Relaxed surfaces of NiPt3Si4 (P21/m)

Miller indices refer to the conventional cell with roughly a = 5.5 Å, b = 3.6 Å, c = 11.9 Å, beta = 90.2°. A slab's termination, or an adsorbate's site, needn't be the most stable one. Unless it was free, the lattice is the bulk crystal's, which may come from another functional.

A (212) slab (12 Ni, 36 Pt and 48 Si atoms), relaxed in r2SCAN:
96
Lattice="8.9539 0 0 -3.3587 12.5837 0 0 0 25.6626" pbc="T T F"
Si 5.151 10.732 7.215
Si 2.514 4.773 7.451
Si 1.372 1.207 7.566
Si 4.065 0.118 7.652
Pt 7.954 2 7.675
Si 6.816 6.409 7.733
Pt -1.498 11.333 7.74
Si 4.28 7.429 7.813
Pt 3.387 2.611 7.919
Ni 4.743 5.119 7.906
Pt 1.885 8.178 7.885
Pt 3.111 11.947 7.884
Pt 0.387 5.706 7.967
Ni 6.178 8.785 8.015
Si 5.88 3.113 8.161
Si -0.251 9.293 8.15
Si -0.409 3.813 9.011
Si 2.426 10.062 9.071
Si 7.623 0.59 9.573
Pt 5.127 1.207 9.669
Pt -1.014 7.505 9.686
Pt 4.89 10.664 9.738
Ni 2.062 4.436 9.833
Si 1.496 6.771 9.812
Si -2.095 12.129 9.839
Pt 6.617 4.94 9.895
Si 3.945 5.81 9.853
Pt 0.419 11.231 9.866
Ni 3.51 8.136 10.036
Pt 0.72 1.986 10.058
Si 3.139 2.452 10.348
Si 5.904 8.593 10.317
Si -0.381 9.328 11.14
Si 5.781 3.141 11.153
Ni -0.73 3.691 11.747
Pt 5.157 6.783 11.735
Pt 2.065 9.908 11.673
Si 1.483 12.369 11.726
Pt 2.393 0.512 11.754
Si 1.18 5.07 11.845
Si -1.269 6.017 11.801
Pt 6.866 1.195 11.935
Pt 3.805 4.252 11.93
Ni 0.665 7.409 11.944
Pt -2.364 10.527 11.931
Si 4.07 11.321 11.88
Si 3.11 7.897 12.394
Si 0.341 1.744 12.461
Si 5.799 8.596 13.202
Si 3.03 2.442 13.269
Ni 5.476 2.931 13.718
Pt 2.335 6.088 13.732
Pt -0.725 9.145 13.728
Pt 5.146 12.396 13.732
Si 4.961 5.27 13.818
Si -1.288 11.602 13.783
Pt 0.984 3.556 13.928
Si 7.409 4.322 13.862
Ni 6.87 6.649 13.916
Pt 3.748 9.828 13.908
Si 1.299 10.554 13.937
Pt 4.075 0.432 13.989
Si 6.521 1.012 14.522
Si 0.359 7.199 14.51
Si 0.236 1.747 15.346
Si 3.002 7.888 15.314
Ni 2.631 2.203 15.627
Pt 5.421 8.354 15.605
Si 2.195 4.53 15.81
Pt -0.477 5.4 15.768
Ni 4.079 5.903 15.83
Si 4.876 10.794 15.823
Pt 2.363 11.692 15.797
Si 4.645 3.568 15.851
Pt -2.108 12.259 15.924
Pt 7.155 2.834 15.977
Pt 1.014 9.132 15.994
Si -1.482 9.749 16.09
Si 3.714 0.278 16.592
Si 6.549 6.527 16.651
Si 6.392 1.047 17.512
Si 0.261 7.226 17.502
Ni -0.037 1.555 17.648
Pt 5.754 4.633 17.695
Pt 2.753 7.729 17.744
Pt 4.256 2.162 17.778
Si 1.86 2.911 17.85
Ni 1.398 5.22 17.757
Pt -0.329 10.976 17.779
Si -0.675 3.931 17.93
Pt 4.28 11.59 17.922
Pt -1.813 8.34 17.987
Si 2.075 10.222 18.011
Si 4.769 9.133 18.096
Si 3.627 5.566 18.212
Si -2.369 12.191 18.448

A (11-2) slab (8 Ni, 24 Pt and 32 Si atoms), relaxed in r2SCAN:
64
Lattice="6.5213 0 0 2.6585 13.2187 0 0 0 24.5619" pbc="T T F"
Pt 3.81 10.861 7.628
Ni 5.761 4.426 7.77
Si 3.559 3.894 7.887
Si 8.064 10.389 7.867
Si 3.826 13.137 7.987
Si 5.303 0.546 8.201
Si 5.734 6.561 8.152
Pt 1.73 5.458 8.314
Pt 6.298 12.038 8.293
Pt 2.772 1.613 8.373
Si 3.354 7.27 8.392
Pt 7.421 8.2 8.511
Si 0.978 3.17 8.581
Si 5.542 9.676 8.663
Pt 5.136 2.629 9.48
Ni 3.139 9.237 9.63
Ni 4.136 5.39 9.806
Pt 8.649 11.9 9.891
Si 1.768 5.104 10.596
Si 6.31 11.559 10.618
Si 3.274 1.884 10.826
Pt 6.419 6.604 10.82
Pt 4.476 13.187 10.788
Si 3.904 7.438 10.926
Si 5.911 0.838 10.971
Si 7.948 8.512 10.971
Pt 0.877 2.767 11.108
Pt 5.458 9.341 11.109
Si 5.561 4.379 11.32
Si 3.625 10.865 11.375
Pt 3.185 3.988 12.118
Ni 7.719 10.525 12.177
Pt 4.085 0.021 12.444
Ni 2.209 6.702 12.385
Si 6.304 6.363 13.187
Si 4.368 12.849 13.242
Pt 6.393 1.242 13.453
Pt 4.471 7.887 13.453
Si 1.359 3.171 13.591
Si 1.981 8.715 13.591
Si 6.025 9.789 13.636
Si 3.997 2.125 13.736
Pt 3.51 10.623 13.742
Pt 5.453 4.04 13.774
Si 3.618 5.669 13.944
Si 8.161 12.124 13.966
Pt 1.28 5.328 14.671
Ni 5.793 11.837 14.756
Ni 6.79 7.99 14.932
Pt 2.135 1.38 15.082
Si 4.386 7.551 15.899
Si 6.292 0.838 15.98
Pt 2.508 9.027 16.051
Pt 4.498 2.395 16.188
Si 6.575 9.958 16.17
Pt 8.198 11.769 16.248
Pt 3.631 5.19 16.269
Si 1.967 3.462 16.361
Si 4.194 10.667 16.41
Si 6.103 4.09 16.574
Si 3.711 0.115 16.675
Si 1.865 6.838 16.694
Ni 4.167 12.801 16.792
Pt 6.119 6.367 16.934

A (211) slab (10 Ni, 30 Pt and 40 Si atoms), relaxed in r2SCAN:
80
Lattice="8.9539 0 0 2.7923 12.0089 0 0 0 25.2859" pbc="T T F"
Si 2.448 9.786 7.285
Si 6.928 11.489 7.477
Pt 4.79 10.264 7.697
Pt 9.311 11.015 7.782
Pt 8.13 7.362 8.309
Si 8.74 4.119 8.398
Si 1.569 6.671 8.394
Ni 3.457 7.99 8.387
Si 5.949 8.365 8.43
Si 4.056 5.611 8.471
Ni 2.012 4.41 8.844
Pt 6.566 5.022 8.774
Pt 5.08 1.1 9.045
Si 7.618 0.685 9.068
Pt 0.66 2.063 9.246
Si 8.583 9.408 9.271
Si 3.137 2.475 9.438
Si 4.016 11.668 9.362
Pt 11.099 10.147 9.776
Pt 6.557 10.62 9.88
Si 5.71 3.262 9.997
Pt 5.141 6.977 10.273
Si 7.692 6.318 10.455
Ni 9.682 7.695 10.499
Si 10.122 5.386 10.65
Si 3.115 8.189 10.687
Ni 8.211 4.021 10.803
Pt 3.835 4.501 10.857
Pt 2.32 0.818 11.204
Si 4.831 0.159 11.345
Pt 6.809 1.61 11.335
Si 5.756 9.005 11.423
Si 9.273 2.159 11.69
Si 10.215 11.163 11.719
Pt 8.273 9.713 11.848
Pt 3.775 10.311 11.98
Si 2.976 2.95 12.382
Pt 2.359 6.642 12.378
Ni 6.872 7.259 12.424
Si 4.925 5.879 12.548
Si 7.367 4.951 12.737
Ni 5.42 3.571 12.862
Pt 0.979 4.187 12.908
Si 9.315 7.879 12.904
Pt 8.516 0.518 13.305
Pt 4.019 1.117 13.437
Si 3.019 8.67 13.596
Si 4.869 11.676 13.567
Si 6.536 1.825 13.863
Si 7.461 10.67 13.941
Pt 5.482 9.219 13.951
Pt 9.971 10.011 14.082
Pt 8.456 6.328 14.429
Ni 4.08 6.808 14.483
Si 9.177 2.641 14.598
Si 2.169 5.443 14.636
Ni 2.61 3.135 14.786
Si 4.6 4.512 14.831
Pt 7.151 3.852 15.013
Si 6.582 7.567 15.289
Pt 5.734 0.209 15.406
Pt 1.193 0.683 15.51
Si 9.154 8.355 15.848
Si 11.068 11.17 15.923
Si 3.709 1.421 16.014
Pt 2.678 8.766 16.04
Pt 7.212 9.729 16.24
Si 4.674 10.145 16.218
Ni 10.28 6.419 16.442
Pt 5.725 5.807 16.512
Si 8.236 5.218 16.815
Si 6.342 2.465 16.856
Ni 8.834 2.84 16.899
Si 1.769 4.158 16.892
Si 3.552 6.71 16.888
Pt 4.162 3.468 16.977
Pt 5.773 11.823 17.504
Pt 7.502 0.565 17.589
Si 8.156 11.349 17.809
Si 0.89 1.043 18

A (21-2) slab (12 Ni, 36 Pt and 48 Si atoms), relaxed in r2SCAN:
96
Lattice="8.9539 0 0 3.3377 12.5743 0 0 0 25.8379" pbc="T T F"
Si 7.355 11.444 7.303
Si 10.184 5.162 7.382
Si 3.036 2.39 7.678
Pt 0.622 1.682 7.829
Si 5.835 3.591 7.811
Si 9.178 8.577 7.757
Si 2.948 9.615 7.819
Pt 9.7 10.982 7.826
Pt 5.025 1.013 7.893
Pt 3.646 4.758 7.888
Si 7.497 0.556 8.01
Ni 6.833 7.869 8.033
Ni 8.167 4.179 8.122
Pt 2.281 7.308 8.058
Pt 5.283 10.33 8.069
Si 4.844 6.789 8.463
Si 4.585 12.345 9.011
Si 7.291 5.974 9.121
Pt 6.813 2.392 9.708
Si 9.289 3.055 9.751
Ni 4.011 8.589 9.815
Si 6.456 9.219 9.791
Pt 7.111 11.666 9.833
Pt 9.942 5.419 9.892
Pt 11.656 11.065 9.925
Si 2.976 4.1 9.991
Si 9.149 10.278 9.995
Pt 2.386 1.659 10.079
Ni 5.408 4.863 10.067
Pt 8.534 7.943 10.09
Si 4.829 1.191 10.359
Si 2.087 7.493 10.533
Si 7.444 0.399 11.134
Si 4.557 6.703 11.15
Pt 4.058 3.083 11.84
Si 6.503 3.785 11.787
Pt 7.119 6.128 11.799
Ni 10.201 9.286 11.834
Si 3.656 9.94 11.796
Pt 4.281 12.385 11.798
Pt 8.516 2.386 12.003
Si 9.137 4.866 12.037
Ni 2.664 5.585 12.025
Pt 5.713 8.669 12.025
Si 6.324 11.007 12.013
Pt 8.816 11.792 12.007
Si 2.029 1.848 12.553
Si 8.257 8.148 12.619
Si 10.731 7.403 13.219
Si 4.667 1.128 13.285
Pt 7.134 0.59 13.835
Pt 1.218 3.759 13.831
Si 3.71 4.544 13.825
Pt 4.321 6.882 13.813
Ni 7.37 9.965 13.813
Si 9.851 10.684 13.801
Pt 5.754 3.165 14.04
Si 6.378 5.611 14.042
Ni 8.787 6.264 14.004
Pt 2.915 9.422 14.039
Pt 5.976 12.467 13.997
Si 3.531 11.765 14.051
Si 8.206 2.577 14.704
Si 5.477 8.848 14.688
Si 7.947 8.058 15.305
Si 1.867 1.785 15.479
Pt 10.454 7.608 15.748
Pt 4.311 1.317 15.759
Si 9.839 5.272 15.842
Ni 4.627 10.687 15.771
Si 7.058 11.451 15.847
Pt 7.332 4.485 15.913
Pt 9.046 10.131 15.946
Pt 2.923 3.885 16.005
Si 3.578 6.331 16.047
Ni 6.023 6.961 16.023
Pt 8.837 0.584 16.13
Si 9.699 12.495 16.087
Si 2.743 9.576 16.717
Si 5.449 3.206 16.827
Si 5.19 8.761 17.375
Ni 10.821 11.371 17.716
Si 8.153 2.42 17.828
Pt 4.751 5.221 17.769
Ni 3.201 7.682 17.805
Pt 7.753 8.242 17.78
Pt 1.671 1.963 17.945
Pt 6.074 1.294 18.009
Pt 9.288 4.568 18.012
Si 7.086 5.935 18.018
Pt 6.388 10.792 17.95
Si 4.2 11.959 18.027
Si 9.81 6.973 18.081
Si 3.66 0.586 18.16
Si 2.679 4.106 18.535
Si 8.804 10.388 18.456

A (213) slab (12 Ni, 36 Pt and 48 Si atoms), relaxed in r2SCAN:
96
Lattice="8.9539 0 0 -0.5559 13.4859 0 0 0 25.6605" pbc="T T F"
Si 5.322 6.362 7.53
Si 5.994 1.747 7.627
Pt 1.546 3.314 7.562
Pt 6.237 4.167 7.806
Si 8.59 4.464 7.996
Ni 7.562 6.513 8.004
Si 0.651 7.762 7.998
Si 8.062 12.029 8.121
Pt 3.12 6.977 8.168
Si 7.1 8.776 8.266
Pt 4.698 9.396 8.393
Ni 0.064 10.031 8.671
Pt 1.388 12.545 8.681
Si 2.574 10.447 8.789
Si 4.104 0.367 8.871
Si 1.478 1.433 8.908
Si 2.533 4.877 8.931
Pt 6.108 13.268 8.853
Pt 7.963 2.335 9.158
Pt 3.691 2.822 9.37
Ni 4.853 5.455 9.768
Si 5.232 11.172 9.754
Pt 0.525 5.944 9.881
Si 5.953 3.4 10.067
Si 6.77 6.827 10.052
Si 4.306 7.762 10.126
Pt 1.793 8.516 10.122
Ni 6.306 9.074 10.559
Pt 7.601 11.545 10.631
Pt 3.235 12.147 10.82
Si 7.677 0.519 10.898
Si 8.652 3.974 10.896
Si -0.243 9.461 10.939
Si 0.704 12.891 10.904
Pt 5.182 1.214 11.006
Pt 0.749 1.876 11.308
Ni 2.083 4.405 11.479
Si 3.142 2.348 11.781
Pt 6.621 4.941 11.81
Si 3.972 5.764 11.827
Si 2.428 10.081 11.822
Si 1.534 6.702 11.968
Pt 7.97 7.481 12.078
Ni 3.457 8.051 12.321
Pt 4.868 10.555 12.433
Si 5.829 2.917 12.817
Si 5.917 8.477 12.843
Pt 0.437 11.146 12.77
Si 4.313 12.974 12.78
Pt 2.356 0.248 12.89
Si 6.877 11.906 12.881
Pt 6.878 0.839 13.227
Ni 8.289 3.343 13.34
Pt 3.777 3.913 13.582
Si 1.259 4.691 13.692
Si 0.364 1.313 13.839
Si 7.774 5.63 13.833
Pt 5.125 6.453 13.851
Si -0.35 9.046 13.88
Ni 0.71 6.989 14.182
Pt 2.044 9.518 14.353
Si 3.036 1.933 14.721
Pt 6.564 10.18 14.654
Si 3.095 7.42 14.764
Si 4.069 10.875 14.762
Si 1.532 11.989 14.756
Pt 7.956 12.733 14.84
Pt 3.59 13.335 15.029
Ni 5.441 2.32 15.101
Pt 0.999 2.878 15.538
Si 7.44 3.632 15.534
Si 4.977 4.567 15.609
Si 5.794 7.994 15.594
Pt 2.268 5.45 15.78
Si 6.514 0.222 15.906
Ni 6.893 5.938 15.893
Pt 8.056 8.572 16.291
Pt 3.784 9.059 16.503
Si 0.259 6.517 16.73
Si 1.315 9.961 16.752
Si 7.643 11.027 16.79
Pt 5.082 11.611 16.808
Si 0.218 0.947 16.871
Ni 2.729 1.363 16.99
Pt 0.848 12.335 16.98
Pt 7.048 1.998 17.268
Si 4.647 2.618 17.394
Pt 8.626 4.417 17.493
Si 3.128 12.851 17.539
Si 2.141 3.632 17.662
Ni 4.184 4.881 17.657
Si 3.156 6.93 17.665
Pt 5.509 7.227 17.855
Si 5.753 9.647 18.033
Si 6.424 5.032 18.131
Pt 1.246 8.08 18.098

A (014) slab (10 Ni, 30 Pt and 40 Si atoms), relaxed in r2SCAN:
80
Lattice="5.4754 0 0 -0.0172 18.4455 0 0 0 25.3309" pbc="T T F"
Si 1.652 17.884 7.337
Si 1.707 8.82 7.39
Pt 2.81 6.687 7.659
Pt 2.797 15.812 7.663
Si 4.663 4.976 7.95
Ni 5.454 16.451 7.941
Pt 0.052 7.241 7.963
Si 4.655 14.171 8.057
Si 0.819 3.12 8.274
Si 0.741 12.27 8.412
Pt 5.426 0.76 8.465
Ni 0.006 9.999 8.582
Pt 2.634 1.252 8.718
Pt 2.629 10.504 8.835
Si 3.794 8.424 9.012
Si 3.724 17.528 8.953
Si 1.244 15.181 9.251
Pt 2.74 4.146 9.404
Pt 2.716 13.326 9.483
Si 1.564 6.278 9.569
Si 4.362 2.306 10.051
Si 4.474 11.466 10.085
Pt 0.005 4.488 10.326
Ni 5.406 13.593 10.325
Si 1.071 0.328 10.547
Si 0.905 9.545 10.613
Pt 0.029 16.553 10.743
Ni 5.466 7.331 10.856
Pt 2.738 7.812 11.151
Si 3.679 14.766 11.237
Pt 2.79 17.034 11.175
Si 3.727 5.644 11.328
Si 1.683 12.769 11.663
Si 1.782 3.66 11.755
Pt 2.746 1.418 11.901
Pt 2.705 10.6 11.898
Ni 5.421 11.08 12.211
Pt 0.004 1.936 12.253
Si 4.572 8.872 12.397
Si 4.476 18.128 12.456
Si 0.886 6.853 12.933
Si 0.965 16.042 12.874
Ni 0.037 4.644 13.12
Pt 5.455 13.788 13.078
Pt 2.753 5.124 13.433
Pt 2.712 14.306 13.43
Si 3.676 12.064 13.576
Si 3.775 2.956 13.667
Si 1.731 10.08 14.003
Si 1.779 0.959 14.094
Pt 2.72 7.912 14.18
Pt 2.651 17.136 14.155
Ni -0.008 8.394 14.475
Pt 5.412 17.617 14.588
Si 4.554 6.179 14.718
Si 4.387 15.396 14.784
Ni 0.052 2.132 15.005
Pt 5.454 11.237 15.005
Si 0.984 4.259 15.246
Si 1.096 13.418 15.279
Pt 2.742 2.398 15.847
Si 3.894 9.447 15.761
Pt 2.718 11.578 15.926
Si 4.214 0.544 16.08
Si 1.664 7.3 16.319
Si 1.717 16.642 16.378
Pt 2.829 5.22 16.496
Pt 2.824 14.472 16.613
Ni 5.452 5.726 16.749
Si 4.717 3.454 16.919
Pt 0.032 14.965 16.866
Si 4.64 12.604 17.057
Si 0.803 1.554 17.273
Pt 5.406 8.483 17.368
Si 0.796 10.749 17.381
Ni -0.013 17.719 17.39
Pt 2.648 9.038 17.672
Pt 2.644 18.358 17.667
Si 3.751 6.904 17.941
Si 3.789 16.286 17.994

A (21-3) slab (12 Ni, 36 Pt and 48 Si atoms), relaxed in r2SCAN:
96
Lattice="8.9539 0 0 0.5348 13.4728 0 0 0 25.4397" pbc="T T F"
Pt 1.057 5.551 7.325
Si 0.2 3.241 7.378
Si 2.948 4.206 7.401
Si 1.748 13.153 7.56
Pt 6.757 2.516 7.665
Si 2.113 7.704 7.724
Ni 4.996 5.136 7.814
Pt 2.209 1.87 7.884
Si 4.702 1.412 8.099
Pt 4.083 12.73 8.152
Si 4.554 7.243 8.346
Si 6.327 11.459 8.323
Si 3.607 10.334 8.495
Pt 8.66 12.186 8.478
Ni 1.357 9.551 8.778
Pt 5.741 9.216 8.929
Si 7.416 0.836 9.133
Pt 7.028 6.613 9.052
Si 6.485 4.245 9.257
Si 9.039 5.301 9.384
Ni 2.769 6.052 9.416
Si 8.259 8.705 9.4
Pt 3.976 3.458 9.509
Pt 8.52 2.882 9.898
Pt 0.974 0.295 10.049
Pt 6.04 13.175 10.197
Si 1.985 2.448 10.308
Si 1.827 7.975 10.302
Si 0.866 11.293 10.312
Si 3.54 12.44 10.431
Ni 7.392 10.706 10.458
Pt 2.944 10.153 10.883
Pt 4.348 7.589 10.999
Si 4.645 1.763 11.176
Ni 8.804 7.019 11.203
Si 3.745 5.239 11.288
Si 6.375 6.381 11.29
Si 5.45 9.736 11.341
Pt 1.238 4.573 11.395
Pt 5.757 3.886 11.631
Pt 7.093 1.287 11.865
Si 7.923 9.016 12.032
Pt 2.67 0.738 12.206
Si 7.01 12.337 12.193
Si 8.187 3.414 12.299
Si 0.723 13.423 12.289
Ni 4.588 11.669 12.378
Pt 9.056 11.125 12.611
Pt 1.524 8.603 12.829
Si 1.858 2.842 13.14
Ni 5.991 8.06 13.061
Pt 7.375 5.518 13.234
Si 0.902 6.306 13.15
Si 3.57 7.392 13.246
Si 2.656 10.712 13.408
Pt 2.952 4.969 13.575
Pt 4.287 2.37 13.809
Pt 8.806 1.683 14.045
Si 5.129 9.993 14.099
Si 4.205 13.347 14.15
Si 6.3 1.017 14.152
Ni 1.775 12.71 14.237
Si 5.4 4.493 14.264
Pt 6.232 12.139 14.441
Pt 7.635 9.575 14.557
Si 7.04 7.289 15.008
Ni 3.188 9.023 14.982
Si 8.06 3.808 15.132
Si 0.759 8.436 15.127
Si 8.753 11.754 15.138
Pt 4.539 6.553 15.243
Pt 9.071 5.961 15.391
Pt 1.524 3.374 15.542
Pt 6.068 2.798 15.931
Ni 7.276 0.204 16.024
Si 2.321 11.023 16.04
Si 1.005 0.955 16.056
Si 3.56 2.011 16.183
Si 2.629 5.42 16.307
Pt 3.551 13.115 16.388
Pt 4.839 10.512 16.51
Ni 9.222 10.177 16.662
Si 6.972 9.395 16.944
Pt 1.92 7.543 16.961
Si 4.253 8.27 17.117
Si 6.025 12.486 17.093
Si 5.343 4.844 17.341
Pt 6.496 6.998 17.288
Ni 5.049 1.12 17.625
Pt 7.835 4.386 17.556
Si 8.467 12.024 17.716
Pt 3.288 3.74 17.774
Si 8.831 6.576 17.88
Si 7.097 2.049 18.038
Pt 0.034 0.705 18.114
Si 0.89 3.015 18.061

A (102) slab (6 Ni, 18 Pt and 24 Si atoms), relaxed in r2SCAN:
48
Lattice="3.5424 0 0 0 16.117 0 0 0 24.8" pbc="T T F"
Si 0.886 3.756 7.137
Pt 2.657 13.234 7.245
Pt 0.886 1.315 7.269
Pt 2.657 5.365 7.311
Si 0.886 11.637 7.251
Ni 0.886 9.359 7.483
Si 0.886 15.043 7.707
Si 0.886 7.121 8.006
Si 2.657 0.941 8.704
Si 2.657 8.931 8.739
Si 2.657 4.441 9.414
Si 2.657 12.377 9.448
Pt 0.886 2.823 9.64
Ni 2.657 6.757 9.719
Pt 0.886 10.827 9.692
Pt 2.657 14.73 9.678
Pt 2.657 1.004 11.14
Pt 0.886 5.126 11.191
Pt 2.657 9.089 11.21
Ni 0.886 13.086 11.212
Si 0.886 7.483 11.268
Si 0.886 15.403 11.312
Si 0.886 2.692 11.998
Si 0.886 10.847 12.092
Si 2.657 12.723 12.708
Si 2.657 4.76 12.802
Si 2.657 8.166 13.488
Si 2.657 16.086 13.532
Pt 2.657 2.326 13.609
Ni 2.657 10.483 13.588
Pt 0.886 14.481 13.59
Pt 0.886 6.448 13.66
Ni 0.886 0.696 15.081
Pt 0.886 8.839 15.122
Pt 2.657 12.743 15.108
Pt 2.657 4.629 15.16
Si 0.886 3.011 15.386
Si 0.886 11.192 15.352
Si 0.886 6.512 16.096
Si 0.886 14.638 16.061
Si 2.657 0.331 16.794
Si 2.657 8.527 17.093
Ni 2.657 14.21 17.317
Pt 0.886 2.087 17.489
Pt 2.657 6.137 17.531
Si 2.657 11.932 17.549
Pt 0.886 10.335 17.555
Si 2.657 3.697 17.662
